Relaxed point defects in GaAl2N3 (Cmc21)

Each is one defect in a periodic cell, named by the atoms that it adds and removes. Nearby atoms may have rearranged, and its site needn't be the most stable one. Unless it was free, the lattice is the bulk crystal's, which may come from another functional.

N in place of one Al atom (Al31Ga16N49, charge -3, atomic moments summing to 0.7 μB), loosely relaxed in r2SCAN:
96
Lattice="0 -10.8402 0 -9.3912 -5.4201 0 0 -5.4201 -10.1123" pbc="T T T"
Al -7.877 -17.19 -10.072
N -6.689 -18.628 -9.727
N -4.659 -17.204 -8.198
N -7.866 -17.064 -8.165
N -6.3 -14.435 -8.227
N -3.081 -14.442 -8.225
N -7.787 -11.755 -8.222
N -4.685 -11.836 -8.16
N -1.622 -11.731 -8.219
N -3.06 -9.016 -8.218
N -1.598 -6.304 -8.217
N -9.384 -19.925 -8.144
N -0.001 -9.08 -8.149
Al -6.291 -18.166 -7.835
Ga -4.697 -15.365 -7.595
Al -1.567 -15.367 -7.6
Al -7.819 -15.34 -7.563
Al -6.265 -12.657 -7.591
Al -3.121 -12.675 -7.591
Ga -0.003 -12.643 -7.573
Ga -4.65 -9.974 -7.59
Al -1.565 -9.956 -7.591
Al -3.12 -7.247 -7.595
Ga 0 -7.227 -7.591
Al -7.84 -9.997 -7.544
N -6.281 -9.125 -7.494
N -7.786 -15.362 -5.681
N -6.303 -12.683 -5.688
N -3.071 -12.7 -5.692
N -1.584 -9.983 -5.698
N -3.084 -7.266 -5.699
N -6.296 -7.164 -5.743
N -1.628 -4.557 -5.701
N -4.691 -15.308 -5.639
N -0.006 -12.619 -5.614
N -7.907 -10.038 -5.629
N -4.587 -9.961 -5.573
N -0.018 -7.206 -5.628
Al -6.267 -9.042 -5.443
Al -7.796 -17.165 -5.092
Al -6.264 -14.464 -5.05
Al -3.125 -14.468 -5.053
Al -1.569 -11.751 -5.053
Ga 0.001 -9.058 -5.051
Ga -4.722 -6.349 -5.071
Al -1.584 -6.326 -5.065
Al -7.836 -11.772 -5.04
Ga -4.677 -11.778 -5.041
Al -3.089 -9.043 -5.045
Ga -0.025 -3.643 -5.023
N -6.303 -9.028 -3.267
N -6.302 -14.45 -3.174
N -7.786 -11.757 -3.162
N -1.598 -11.72 -3.161
N -3.055 -9.007 -3.158
N -7.781 -6.319 -3.206
N -1.611 -6.297 -3.173
N -3.081 -3.595 -3.173
N -4.683 -11.814 -3.083
N -0.002 -9.081 -3.116
N -4.69 -6.382 -3.114
N -0.008 -3.668 -3.071
Al -7.787 -9.957 -2.575
Ga -4.712 -9.908 -2.592
Al -6.27 -7.27 -2.591
Al -7.813 -15.391 -2.505
Al -6.267 -12.692 -2.547
Al -3.101 -12.672 -2.526
Al -1.554 -9.946 -2.5
Ga -9.365 -7.213 -2.516
Al -3.124 -7.232 -2.526
Ga -0.009 -7.229 -2.527
Al -1.582 -4.529 -2.511
Ga -4.713 -4.516 -2.445
N -7.949 -15.527 -0.725
N -6.158 -12.482 -0.705
N -7.771 -9.99 -0.653
N -6.302 -7.289 -0.67
N -3.008 -12.691 -0.644
N -1.607 -9.972 -0.62
N -4.665 -9.851 -0.606
N -3.076 -7.275 -0.642
N -9.376 -7.237 -0.559
N -0.039 -7.181 -0.589
N -4.55 -4.552 -0.587
N -1.572 -4.559 -0.625
Ga -9.273 -14.471 -0.007
Ga -4.558 -11.704 -0.035
Ga -9.369 -9.077 -0.01
Al -6.261 -9.048 -0.025
Al -3.095 -9.026 -0.017
Al -7.799 -6.32 -0.026
Ga -4.712 -6.315 -0.029
Al -1.595 -6.33 -0.009
Al -3.117 -3.635 -0.008
Al -1.522 -0.901 -0.007

Ga in place of one N atom (Al32Ga17N47, charge +2), loosely relaxed in r2SCAN:
96
Lattice="0 -10.8402 0 -9.3912 -5.4201 0 0 -5.4201 -10.1123" pbc="T T T"
Al -1.587 -17.151 -10.103
Al -6.284 -14.443 -10.094
Al -3.135 -14.448 -10.102
Al -1.577 -11.736 -10.094
Al -3.1 -9.01 -10.056
Ga -0.01 -9.044 -10.097
Ga -4.703 -11.796 -10.042
Ga -5.963 -9.205 -8.731
N -4.702 -17.249 -8.163
N -7.822 -17.079 -8.215
N -3.096 -14.476 -8.205
N -0.069 -14.489 -8.165
N -6.298 -14.424 -8.188
N -7.734 -11.68 -8.227
N -1.587 -11.729 -8.204
N -2.951 -9.013 -8.185
N -1.607 -6.3 -8.21
N -9.349 -14.479 -8.135
N -4.619 -11.909 -8.096
Al -1.61 -15.387 -7.57
Ga -4.699 -15.33 -7.558
Al -3.055 -12.719 -7.558
Ga -0.005 -12.634 -7.577
Al -1.498 -9.961 -7.562
Al -3.101 -7.259 -7.563
Ga -0.016 -7.214 -7.592
Al -6.322 -17.868 -7.528
Al -7.806 -15.318 -7.547
Al -6.235 -12.655 -7.537
Al -8.024 -9.99 -7.526
Ga -4.416 -10.079 -7.388
N -3.052 -12.704 -5.665
N -1.586 -9.976 -5.675
N -7.772 -9.942 -5.703
N -6.293 -7.272 -5.696
N -3.081 -7.262 -5.671
N -1.599 -4.552 -5.676
N -9.386 -18.034 -5.627
N -7.766 -15.388 -5.633
N -4.702 -15.322 -5.568
N -6.291 -12.679 -5.624
N -9.385 -12.589 -5.642
N -4.622 -9.929 -5.496
Al -7.825 -17.192 -5.057
Al -7.826 -11.726 -5.07
Al -6.232 -9.053 -5.055
Ga -0.012 -9.027 -5.073
Al -6.27 -14.451 -5
Al -3.101 -14.464 -5.035
Ga -4.639 -11.791 -5.019
Al -1.558 -11.745 -5.034
Al -3.07 -9.026 -4.999
Ga -4.674 -6.359 -5.037
Al -1.571 -6.32 -5.043
Ga -0.011 -3.618 -5.027
N -7.83 -11.67 -3.2
N -6.304 -9.009 -3.163
N -7.792 -6.353 -3.186
N -1.619 -6.29 -3.151
N -4.655 -11.768 -3.086
N -1.606 -11.716 -3.142
N -0.05 -9.05 -3.13
N -3.081 -8.986 -3.122
N -4.702 -6.376 -3.063
N -0.015 -3.653 -3.083
N -3.089 -3.589 -3.127
N -6.336 -14.412 -2.974
Al -7.965 -15.447 -2.647
Al -6.278 -12.479 -2.634
Ga -4.63 -4.545 -2.566
Al -3.11 -12.645 -2.499
Al -7.829 -9.912 -2.519
Ga -4.685 -9.896 -2.52
Al -1.595 -9.939 -2.513
Al -6.279 -7.249 -2.51
Al -3.108 -7.231 -2.495
Ga -0.014 -7.199 -2.527
Al -1.567 -4.53 -2.506
Ga -0.022 -1.807 -2.506
Al -6.424 -14.359 -0.918
N -7.905 -15.429 -0.764
N -6.328 -12.538 -0.758
N -3.102 -12.676 -0.61
N -1.631 -9.96 -0.627
N -7.802 -9.937 -0.629
N -4.71 -9.874 -0.557
N -6.306 -7.241 -0.617
N -3.098 -7.234 -0.606
N -0.002 -7.178 -0.568
N -1.629 -4.545 -0.619
N -0.014 -1.765 -0.549
N -4.811 -4.407 -0.409
Al -7.837 -11.708 -0.007
Ga -4.705 -11.736 -0.028
Ga -0.034 -9.04 -0.014
Al -7.828 -6.316 -0.024

Ga in place of one N atom (Al32Ga17N47, charge +4), loosely relaxed in r2SCAN:
96
Lattice="0 -10.8402 0 -9.3912 -5.4201 0 0 -5.4201 -10.1123" pbc="T T T"
Al -1.585 -17.155 -10.104
Al -6.272 -14.465 -10.09
Al -3.112 -14.458 -10.106
Ga -0.013 -14.444 -10.098
Al -1.561 -11.732 -10.099
Al -3.115 -9.012 -10.094
Ga -6.242 -9.908 -8.966
N -7.786 -17.139 -8.213
N -6.3 -14.414 -8.184
N -3.12 -14.417 -8.207
N -7.718 -11.653 -8.238
N -4.727 -11.738 -8.157
N -1.607 -11.703 -8.207
N -3.037 -8.986 -8.204
N -1.602 -6.28 -8.208
N -4.686 -17.211 -8.148
N -9.36 -14.486 -8.147
N -0.045 -14.474 -8.143
Al -7.805 -15.342 -7.55
Al -1.633 -15.349 -7.573
Al -3.094 -12.658 -7.579
Ga -0.015 -12.615 -7.557
Al -1.516 -9.941 -7.568
Al -3.103 -7.212 -7.561
Ga -0.049 -7.243 -7.573
Al -6.265 -17.879 -7.512
Ga -4.702 -15.319 -7.546
Al -6.263 -12.672 -7.517
Al -8.152 -10.065 -7.379
Ga -4.372 -9.998 -7.373
N -3.092 -12.658 -5.695
N -1.608 -9.952 -5.683
N -6.303 -7.271 -5.686
N -3.078 -7.248 -5.678
N -1.603 -4.529 -5.685
N -7.771 -15.379 -5.635
N -4.705 -15.312 -5.558
N -6.301 -12.665 -5.622
N -9.385 -12.587 -5.634
N -0.007 -12.593 -5.612
N -7.801 -9.951 -5.623
N -4.676 -9.878 -5.55
Al -3.106 -14.432 -5.059
Ga -0.011 -9.035 -5.052
Ga -4.674 -6.359 -5.051
Al -7.831 -17.171 -5.042
Al -6.273 -14.443 -5.006
Ga -4.667 -11.764 -5.018
Al -7.836 -11.74 -5.018
Al -1.576 -11.723 -5.041
Al -6.274 -9.03 -5.019
Al -3.079 -8.999 -4.995
Al -1.573 -6.3 -5.044
Ga -0.04 -3.589 -4.993
N -7.833 -11.671 -3.163
N -1.606 -6.285 -3.153
N -3.068 -3.572 -3.15
N -4.652 -11.742 -3.097
N -1.608 -11.708 -3.15
N -0.017 -9.062 -3.084
N -6.302 -9.014 -3.145
N -3.071 -8.997 -3.129
N -4.69 -6.406 -3.081
N -7.784 -6.33 -3.15
N -0.013 -3.642 -3.065
N -6.302 -14.396 -2.973
Ga -4.578 -4.58 -2.653
Al -7.915 -15.429 -2.606
Al -6.27 -12.434 -2.622
Al -3.109 -12.632 -2.51
Al -7.833 -9.906 -2.505
Ga -4.677 -9.882 -2.504
Al -1.583 -9.943 -2.507
Al -6.274 -7.257 -2.517
Al -3.085 -7.242 -2.517
Ga -0.014 -7.198 -2.509
Al -1.561 -4.523 -2.505
Ga -0.032 -1.799 -2.516
Al -6.251 -14.324 -1.035
N -6.295 -12.56 -0.714
N -7.724 -15.383 -0.588
N -3.099 -12.674 -0.618
N -9.38 -12.602 -0.554
N -1.588 -9.962 -0.614
N -7.793 -9.947 -0.614
N -4.689 -9.877 -0.55
N -6.303 -7.265 -0.62
N -3.061 -7.257 -0.623
N -1.631 -4.543 -0.617
N -0.023 -1.767 -0.556
N -4.769 -4.471 -0.48
Ga -4.662 -6.43 -0.05
Al -7.821 -11.72 -0.006
Ga -4.679 -11.731 -0.005
Al -7.846 -6.388 -0.045
Ga -0.011 -3.636 -0.002

Ga in place of one N atom (Al32Ga17N47, charge +6), loosely relaxed in r2SCAN:
96
Lattice="0 -10.8402 0 -9.3912 -5.4201 0 0 -5.4201 -10.1123" pbc="T T T"
Ga -4.673 -17.171 -10.089
Al -6.266 -14.395 -10.088
Al -7.802 -11.747 -10.072
Al -1.588 -11.728 -10.094
Ga -7.743 -19.07 -9.328
N -7.763 -17.253 -8.293
N -9.258 -19.865 -8.236
N -9.379 -14.527 -8.152
N -6.291 -14.436 -8.18
N -3.067 -14.422 -8.231
N -7.775 -11.761 -8.181
N -1.615 -11.713 -8.206
N -3.073 -9.006 -8.22
N -1.588 -6.303 -8.218
N -4.65 -17.182 -8.139
N -4.698 -11.808 -8.145
Al -1.633 -15.396 -7.591
Al -3.101 -12.674 -7.571
Al -1.544 -9.947 -7.564
Ga -0.038 -7.282 -7.555
Al -3.096 -7.236 -7.557
Al -7.815 -15.28 -7.533
Ga -4.656 -15.28 -7.539
Al -6.256 -12.667 -7.512
Ga -0.089 -12.574 -7.482
Ga -4.384 -10.102 -7.459
Al -6.198 -17.628 -7.37
Al -8.173 -10.235 -7.342
N -3.087 -12.67 -5.692
N -1.607 -9.966 -5.679
N -3.063 -7.253 -5.686
N -1.56 -4.539 -5.727
N -9.389 -18.016 -5.595
N -7.762 -15.404 -5.642
N -4.675 -15.326 -5.571
N -6.295 -12.694 -5.602
N -9.374 -12.609 -5.602
N -7.783 -9.97 -5.62
N -4.696 -9.892 -5.622
N -6.302 -7.252 -5.649
Al -3.077 -14.439 -5.065
Al -7.835 -17.172 -4.987
Al -6.241 -14.471 -4.996
Al -7.813 -11.773 -4.986
Ga -4.673 -11.778 -5.012
Al -1.591 -11.737 -5.033
Ga -0.021 -9.052 -5.043
Al -6.256 -9.031 -5.035
Al -3.102 -9.01 -5.035
Ga -4.631 -6.36 -5.013
Al -1.56 -6.315 -5.043
Ga -0.025 -3.598 -4.992
N -1.613 -11.736 -3.16
N -6.293 -8.992 -3.17
N -3.115 -9.013 -3.166
N -3.024 -3.577 -3.185
N -4.684 -11.775 -3.059
N -7.807 -11.682 -3.098
N -0.046 -9.076 -3.052
N -4.677 -6.42 -3.092
N -7.786 -6.308 -3.116
N -1.605 -6.29 -3.144
N -0.001 -3.631 -3.08
N -6.283 -14.442 -2.944
Al -7.911 -15.402 -2.599
Al -6.275 -12.551 -2.605
Al -1.65 -9.98 -2.585
Al -7.814 -9.862 -2.555
Ga -4.489 -4.612 -2.627
Al -3.111 -12.66 -2.517
Ga -4.709 -9.9 -2.51
Al -3.097 -7.262 -2.516
Al -6.261 -7.238 -2.503
Ga -0.023 -7.2 -2.549
Al -1.538 -4.52 -2.51
Ga -0.024 -1.787 -2.499
Al -6.128 -14.525 -0.959
N -1.755 -10.039 -0.682
N -7.79 -9.816 -0.665
N -3.123 -12.703 -0.62
N -3.064 -7.274 -0.62
N -6.293 -7.212 -0.609
N -4.603 -4.532 -0.62
N -1.575 -4.545 -0.618
N -7.794 -15.3 -0.546
N -6.373 -12.709 -0.549
N -9.34 -12.632 -0.514
N -4.752 -9.909 -0.549
N -0.001 -1.706 -0.545
Al -7.849 -11.51 -0.162
Ga -0.261 -9.127 -0.227
Al -3.195 -9.035 -0.009
Ga -4.675 -6.358 -0.004
Al -3.098 -3.626 -0.007
Ga -0.023 -3.565 -0.004
Al -1.613 -0.944 0.001

Ga in place of one N atom (Al32Ga17N47, charge -2), loosely relaxed in r2SCAN:
96
Lattice="0 -10.8402 0 -9.3912 -5.4201 0 0 -5.4201 -10.1123" pbc="T T T"
Ga -4.709 -17.204 -10.089
Al -3.11 -14.49 -10.097
Ga -4.681 -11.784 -10.089
Al -6.279 -9.069 -10.098
N -7.718 -17.007 -8.243
N -3.238 -14.482 -8.211
N -6.309 -14.433 -8.237
N -7.692 -11.819 -8.227
N -1.671 -11.589 -8.242
N -6.154 -9.062 -8.212
N -3.083 -9.014 -8.237
N -0.001 -9.036 -8.151
N -1.7 -6.4 -8.227
N -4.739 -17.251 -8.133
Ga -0.002 -14.468 -8.06
N -4.652 -11.831 -8.133
Al -6.337 -18.124 -7.593
Ga -4.785 -15.395 -7.577
Al -7.813 -15.3 -7.589
Al -6.209 -12.709 -7.584
Al -3.053 -12.704 -7.593
Ga -4.607 -9.976 -7.577
Al -1.579 -9.881 -7.589
Al -3.182 -7.289 -7.584
Ga 0 -7.139 -7.597
Ga -9.388 -17.804 -7.526
Al -1.831 -15.505 -7.486
Al -7.562 -10.083 -7.489
N -7.778 -15.376 -5.689
N -6.276 -12.713 -5.69
N -3.079 -12.704 -5.684
N -1.613 -9.956 -5.689
N -6.312 -7.283 -5.685
N -3.115 -7.293 -5.69
N -4.728 -15.344 -5.609
N -7.654 -10.05 -5.586
N -4.663 -9.924 -5.61
N 0 -7.181 -5.617
N -1.738 -4.631 -5.583
N -9.39 -17.921 -5.527
Ga -0.001 -3.65 -5.351
Ga -4.684 -11.782 -5.052
Ga 0 -9.056 -5.07
Ga -4.707 -6.363 -5.051
Al -7.8 -17.159 -5.04
Al -6.271 -14.467 -5.049
Al -3.164 -14.468 -5.015
Al -7.786 -11.789 -5.029
Al -1.59 -11.739 -5.041
Al -6.228 -9.048 -5.015
Al -3.12 -9.047 -5.049
Al -1.605 -6.37 -5.027
N -6.291 -14.435 -3.172
N -7.765 -11.75 -3.157
N -1.632 -11.741 -3.164
N -3.1 -9.015 -3.172
N -7.758 -6.32 -3.163
N -1.625 -6.332 -3.156
N -0.001 -3.679 -3.193
N -4.701 -11.806 -3.086
N 0 -9.104 -3.115
N -6.277 -9.012 -3.135
N -4.69 -6.387 -3.086
N -3.115 -3.592 -3.134
Al -7.797 -15.388 -2.566
Al -1.594 -9.969 -2.566
Al -7.831 -9.947 -2.583
Ga 0.001 -7.216 -2.56
Al -1.56 -4.527 -2.583
Ga 0 -1.833 -2.585
Al -6.271 -12.675 -2.509
Al -3.128 -12.663 -2.509
Ga -4.689 -9.945 -2.508
Al -3.119 -7.255 -2.508
Al -6.262 -7.243 -2.509
Ga -4.702 -4.525 -2.508
N -7.719 -15.432 -0.729
N -9.39 -12.558 -0.662
N -7.789 -9.961 -0.674
N -1.672 -10.013 -0.73
N -1.601 -4.542 -0.674
N -6.31 -12.702 -0.619
N -3.105 -12.693 -0.629
N -4.706 -9.921 -0.561
N -6.285 -7.272 -0.629
N -3.08 -7.283 -0.618
N -4.685 -4.501 -0.561
N 0.001 -1.76 -0.588
Ga 0 -9.066 -0.134
Al -7.831 -11.741 -0.01
Al -1.585 -11.74 -0.007
Al -6.28 -9.048 -0.013
Al -7.805 -6.319 -0.007
Al -1.558 -6.323 -0.009
Al -3.11 -3.629 -0.013
Ga 0 -3.625 -0.016

Ga in place of one N atom (Al32Ga17N47, charge +3, atomic moments summing to 0.7 μB), loosely relaxed in r2SCAN:
96
Lattice="0 -10.8402 0 -9.3912 -5.4201 0 0 -5.4201 -10.1123" pbc="T T T"
Al -1.581 -17.152 -10.103
Al -3.129 -14.451 -10.104
Al -6.28 -14.448 -10.088
Ga -4.704 -11.804 -10.071
Al -1.574 -11.739 -10.097
Al -3.092 -9.009 -10.081
Ga -0.005 -9.046 -10.103
Ga -5.936 -9.219 -8.823
N -4.695 -17.236 -8.158
N -7.803 -17.107 -8.211
N -3.096 -14.457 -8.205
N -0.038 -14.49 -8.163
N -6.297 -14.424 -8.181
N -7.745 -11.696 -8.222
N -1.592 -11.724 -8.205
N -3 -9.009 -8.194
N -1.607 -6.299 -8.209
N -9.361 -14.486 -8.139
N -4.651 -11.855 -8.108
Al -1.604 -15.378 -7.574
Al -7.812 -15.326 -7.551
Ga -4.692 -15.321 -7.553
Al -3.066 -12.703 -7.565
Ga -0.006 -12.634 -7.57
Al -1.505 -9.958 -7.566
Al -3.101 -7.24 -7.559
Ga -0.023 -7.223 -7.584
Al -6.294 -17.835 -7.489
Al -6.251 -12.658 -7.533
Al -8.04 -10.033 -7.492
Ga -4.36 -10.1 -7.365
N -3.071 -12.686 -5.674
N -1.604 -9.969 -5.681
N -7.778 -9.947 -5.684
N -6.296 -7.267 -5.677
N -3.084 -7.259 -5.672
N -1.599 -4.546 -5.682
N -7.775 -15.387 -5.636
N -4.704 -15.32 -5.562
N -6.298 -12.679 -5.624
N -9.39 -12.59 -5.635
N -0.003 -12.61 -5.624
N -4.652 -9.911 -5.521
Al -7.832 -11.734 -5.054
Ga -0.021 -9.028 -5.068
Al -7.836 -17.187 -5.049
Al -6.278 -14.452 -5.007
Al -3.099 -14.452 -5.049
Ga -4.658 -11.788 -5.014
Al -1.567 -11.74 -5.036
Al -6.255 -9.043 -5.035
Al -3.079 -9.016 -4.994
Ga -4.671 -6.359 -5.032
Al -1.574 -6.314 -5.042
Ga -0.019 -3.612 -5.02
N -7.83 -11.673 -3.183
N -6.306 -9.01 -3.152
N -7.796 -6.353 -3.178
N -1.62 -6.29 -3.151
N -4.658 -11.759 -3.084
N -1.607 -11.713 -3.145
N -0.052 -9.053 -3.121
N -3.086 -8.991 -3.123
N -4.7 -6.385 -3.063
N -0.014 -3.655 -3.079
N -3.077 -3.579 -3.138
N -6.33 -14.413 -2.981
Al -7.977 -15.454 -2.643
Al -6.276 -12.466 -2.627
Ga -4.604 -4.555 -2.627
Al -3.108 -12.638 -2.503
Al -7.832 -9.912 -2.511
Ga -4.688 -9.889 -2.51
Al -1.599 -9.941 -2.51
Al -6.283 -7.249 -2.507
Al -3.105 -7.235 -2.496
Ga -0.019 -7.2 -2.521
Al -1.563 -4.53 -2.507
Ga -0.027 -1.81 -2.507
Al -6.38 -14.393 -1.023
N -7.868 -15.415 -0.732
N -6.315 -12.59 -0.719
N -3.097 -12.675 -0.614
N -1.621 -9.96 -0.622
N -7.793 -9.948 -0.621
N -4.707 -9.88 -0.552
N -6.307 -7.247 -0.615
N -3.097 -7.237 -0.606
N 0.001 -7.18 -0.563
N -1.625 -4.547 -0.619
N -0.011 -1.765 -0.55
N -4.803 -4.411 -0.415
Al -7.832 -11.72 -0.005
Ga -4.69 -11.736 -0.023
Ga -0.028 -9.037 -0.012
Al -7.827 -6.325 -0.019

Ga in place of one N atom (Al32Ga17N47, charge +1, atomic moments summing to 0.6 μB), loosely relaxed in r2SCAN:
96
Lattice="0 -10.8402 0 -9.3912 -5.4201 0 0 -5.4201 -10.1123" pbc="T T T"
Al -1.59 -17.156 -10.1
Al -6.282 -14.44 -10.094
Al -3.135 -14.441 -10.101
Al -1.577 -11.737 -10.093
Al -3.119 -9.013 -10.051
Ga -0.015 -9.048 -10.092
Ga -4.715 -11.772 -10.039
Ga -6.069 -9.13 -8.641
N -7.791 -17.083 -8.21
N -0.052 -14.51 -8.161
N -6.291 -14.421 -8.189
N -3.072 -14.445 -8.208
N -7.805 -11.785 -8.22
N -1.574 -11.735 -8.203
N -2.957 -9.012 -8.18
N -1.603 -6.305 -8.209
N -4.642 -17.137 -8.149
N -9.36 -14.511 -8.132
N -4.628 -11.891 -8.091
Ga -9.368 -18.07 -7.586
Al -6.235 -17.862 -7.564
Al -1.601 -15.386 -7.574
Al -7.799 -15.326 -7.552
Ga -4.674 -15.289 -7.553
Al -3.054 -12.699 -7.562
Al -7.98 -10.056 -7.579
Al -1.508 -9.971 -7.562
Al -3.105 -7.244 -7.568
Ga -0.032 -7.249 -7.585
Al -6.252 -12.654 -7.547
Ga -4.461 -10.042 -7.393
N -3.05 -12.702 -5.667
N -7.774 -9.957 -5.721
N -1.587 -9.98 -5.672
N -6.28 -7.26 -5.707
N -3.081 -7.261 -5.669
N -1.602 -4.554 -5.677
N -9.38 -18.036 -5.631
N -7.763 -15.383 -5.635
N -4.697 -15.306 -5.561
N -6.292 -12.68 -5.628
N -0.003 -7.178 -5.631
N -4.621 -9.93 -5.488
Al -7.813 -17.193 -5.073
Al -7.829 -11.73 -5.074
Al -6.238 -9.049 -5.077
Ga -0.012 -9.033 -5.069
Al -3.098 -14.46 -5.029
Al -6.268 -14.448 -4.991
Ga -4.64 -11.79 -5.026
Al -1.554 -11.749 -5.037
Ga -9.39 -9.048 -5.049
Al -3.072 -9.027 -5
Ga -4.674 -6.348 -5.038
Al -1.573 -6.321 -5.039
N -7.829 -11.675 -3.203
N -6.308 -9.007 -3.172
N -7.792 -6.354 -3.198
N -4.656 -11.77 -3.092
N -1.607 -11.718 -3.143
N -0.051 -9.054 -3.13
N -3.08 -8.985 -3.121
N -4.701 -6.371 -3.067
N -1.619 -6.291 -3.146
N -0.014 -3.658 -3.094
N -3.087 -3.588 -3.125
N -6.337 -14.413 -2.976
Al -7.956 -15.445 -2.648
Al -6.278 -12.493 -2.631
Al -3.114 -12.646 -2.496
Al -7.828 -9.916 -2.523
Ga -4.691 -9.897 -2.524
Al -1.594 -9.941 -2.51
Al -6.279 -7.245 -2.515
Al -3.114 -7.228 -2.492
Ga -0.011 -7.203 -2.525
Ga -4.637 -4.539 -2.538
Al -1.567 -4.528 -2.504
Ga -0.018 -1.811 -2.512
N -7.929 -15.449 -0.786
Al -6.437 -14.367 -0.832
N -6.326 -12.527 -0.772
N -3.108 -12.675 -0.608
N -9.39 -12.602 -0.564
N -1.637 -9.963 -0.626
N -7.802 -9.936 -0.63
N -4.709 -9.868 -0.563
N -6.311 -7.24 -0.62
N -3.103 -7.228 -0.604
N -1.633 -4.545 -0.618
N -0.024 -1.775 -0.559
N -4.793 -4.419 -0.441
Al -7.827 -11.71 -0.001
Ga -4.708 -11.732 -0.01
Ga -0.03 -9.051 -0.007
Al -7.839 -6.326 -0.012

Ga in place of one N atom (Al32Ga17N47, charge +5, atomic moments summing to 0.6 μB), loosely relaxed in r2SCAN:
96
Lattice="0 -10.8402 0 -9.3912 -5.4201 0 0 -5.4201 -10.1123" pbc="T T T"
Ga -4.681 -17.167 -10.09
Al -6.271 -14.421 -10.091
Al -7.81 -11.746 -10.079
Ga -7.404 -19.263 -9.088
N -7.775 -17.234 -8.27
N -9.288 -19.872 -8.22
N -9.382 -14.528 -8.152
N -6.294 -14.436 -8.184
N -3.071 -14.418 -8.225
N -7.783 -11.757 -8.184
N -4.71 -11.797 -8.151
N -1.618 -11.713 -8.218
N -3.084 -8.999 -8.228
N -1.592 -6.3 -8.22
N -4.662 -17.182 -8.135
Al -1.613 -15.383 -7.597
Al -3.107 -12.661 -7.577
Al -1.556 -9.95 -7.574
Ga -0.037 -7.275 -7.564
Al -3.099 -7.228 -7.566
Al -7.814 -15.31 -7.548
Ga -4.663 -15.287 -7.544
Al -6.265 -12.67 -7.524
Ga -0.078 -12.586 -7.51
Ga -4.438 -10.068 -7.482
Al -6.203 -17.706 -7.376
Al -8.122 -10.204 -7.35
N -3.092 -12.662 -5.694
N -1.614 -9.964 -5.689
N -3.073 -7.253 -5.692
N -1.57 -4.533 -5.725
N -7.768 -15.399 -5.648
N -4.682 -15.321 -5.571
N -6.302 -12.692 -5.613
N -9.385 -12.605 -5.613
N -0.004 -12.597 -5.604
N -7.791 -9.971 -5.608
N -4.707 -9.884 -5.624
N -6.307 -7.248 -5.629
Al -3.083 -14.433 -5.074
Ga -0.025 -9.048 -5.058
Al -1.571 -6.311 -5.054
Al -7.844 -17.166 -4.995
Al -6.252 -14.468 -5.001
Al -7.824 -11.773 -4.992
Ga -4.682 -11.77 -5.024
Al -1.591 -11.732 -5.036
Al -6.267 -9.03 -5.019
Al -3.106 -9.013 -5.039
Ga -4.642 -6.357 -5.018
Ga -0.028 -3.599 -4.994
N -1.613 -11.722 -3.156
N -6.301 -8.999 -3.15
N -3.107 -9.014 -3.164
N -1.624 -6.28 -3.162
N -3.028 -3.565 -3.191
N -4.691 -11.77 -3.068
N -7.816 -11.69 -3.115
N -9.389 -9.055 -3.074
N -0.043 -9.064 -3.08
N -4.686 -6.419 -3.095
N -7.794 -6.306 -3.12
N -6.287 -14.439 -2.958
Al -7.925 -15.398 -2.597
Al -6.284 -12.543 -2.598
Al -1.626 -9.961 -2.559
Ga -4.49 -4.608 -2.639
Al -3.114 -12.647 -2.52
Al -7.819 -9.888 -2.53
Ga -4.703 -9.898 -2.507
Al -3.104 -7.258 -2.519
Al -6.271 -7.238 -2.503
Ga -0.041 -7.192 -2.546
Al -1.545 -4.515 -2.515
Ga -0.027 -1.79 -2.499
Al -6.138 -14.523 -0.988
N -1.678 -9.993 -0.655
N -7.784 -15.312 -0.562
N -6.362 -12.713 -0.562
N -3.116 -12.681 -0.623
N -7.787 -9.888 -0.638
N -3.086 -7.267 -0.625
N -6.305 -7.227 -0.61
N -0.014 -7.169 -0.567
N -4.607 -4.527 -0.636
N -1.591 -4.531 -0.625
N -4.731 -9.904 -0.549
N 0 -1.724 -0.545
Al -7.883 -11.612 -0.109
Ga -0.173 -9.036 -0.147
Al -1.596 -11.757 -0.002
Al -3.164 -9.032 -0.008
Ga -4.688 -6.357 -0.011
Al -1.603 -6.299 -0.002
Al -3.104 -3.609 -0.015
Ga -0.015 -3.59 -0.006
